Relaxed structures from a DFT study of the aqueous cleavage of the Si-Si bond of Si(SiH3)2(OH)-SiH3 (a cluster model of silicon) by NH3; 3 further explicit waters

They can include metastable forms and fragments. Learned potentials proposed many of the starting structures.

The reactants' complex (19 H, 1 N, 4 O and 4 Si atoms, singlet), relaxed in B3LYP-D4 in a continuum of water:
28
pbc="F F F"
O -0.412 -0.016 0.049
Si 0.815 1.005 0.354
Si 0.068 3.119 1.095
Si 2.27 0.193 2.026
Si 2.151 1.412 -1.55
N -0.886 -1.427 -2.143
O -0.648 -2.249 1.429
O -1.418 -3.819 -0.667
O -2.91 0.858 0.321
H -1.67 -1.041 -2.678
H -0.809 3.781 0.088
H -0.709 3.023 2.363
H 1.224 4.027 1.347
H 3.382 1.155 2.272
H 1.564 -0.016 3.322
H 2.884 -1.11 1.643
H 2.744 0.153 -2.088
H 1.361 2.029 -2.655
H 3.274 2.337 -1.229
H -0.659 -0.794 -1.3
H -1.141 -2.367 -1.771
H -0.071 -1.509 -2.759
H -0.566 -1.369 0.947
H -1.296 -2.096 2.132
H -2.352 -4.063 -0.586
H -1.206 -3.319 0.164
H -3.018 1.56 -0.336
H -1.967 0.546 0.208

The products' complex (19 H, 1 N, 4 O and 4 Si atoms, singlet), relaxed in B3LYP-D4 in a continuum of water:
28
pbc="F F F"
O 0.915 -0.083 -0.343
Si -0.24 0.895 0.399
Si -2.189 -0.032 1.366
Si -0.231 3.212 -0.046
Si 0.076 -3.206 -0.096
N -1.238 0.613 -1.506
O 1.548 -0.691 -2.936
O 0.718 1.031 1.876
O 2.894 -0.518 1.649
H 1.688 -0.306 0.217
H -2.803 -1.11 0.541
H -1.95 -0.581 2.729
H -3.222 1.038 1.501
H -0.571 3.977 1.188
H 1.138 3.642 -0.456
H -1.17 3.656 -1.115
H -0.751 -2.593 -1.161
H -0.318 -4.632 0.053
H 1.511 -3.143 -0.461
H 1.033 -1.48 -3.158
H -1.41 -0.379 -1.693
H -0.662 0.953 -2.283
H 1.298 -0.487 -2.004
H 3.696 0.012 1.526
H -0.154 -2.515 1.194
H 0.321 1.518 2.612
H -2.139 1.093 -1.578
H 2.215 0.117 1.984

An intermediate (19 H, 1 N, 4 O and 4 Si atoms, singlet), relaxed in B3LYP-D4 in a continuum of water:
28
pbc="F F F"
O 0.894 -1.283 -2.022
Si 1.293 -0.627 -0.576
Si 0.873 1.687 -0.429
Si 3.473 -1.262 0.021
Si -1.518 0.482 -3.201
N 0.18 -1.412 0.68
O -2.455 -0.4 0.265
O -1.779 1.243 2.412
O 0.551 -0.02 3.093
H 0.121 -0.778 -2.499
H 1.489 2.208 0.82
H -0.574 2.01 -0.419
H 1.525 2.347 -1.589
H 3.62 -2.739 -0.062
H 4.43 -0.617 -0.913
H 3.763 -0.816 1.408
H -2.669 0.685 -2.21
H -1.315 1.95 -3.544
H -2.373 0.092 -4.397
H -0.824 -1.194 0.489
H 0.272 -2.436 0.709
H 0.369 -1.044 1.646
H -3.253 -0.941 0.368
H -2.517 -0.016 -0.634
H -2.064 0.73 1.621
H -1.647 2.148 2.091
H -0.285 0.49 2.943
H 0.419 -0.487 3.932
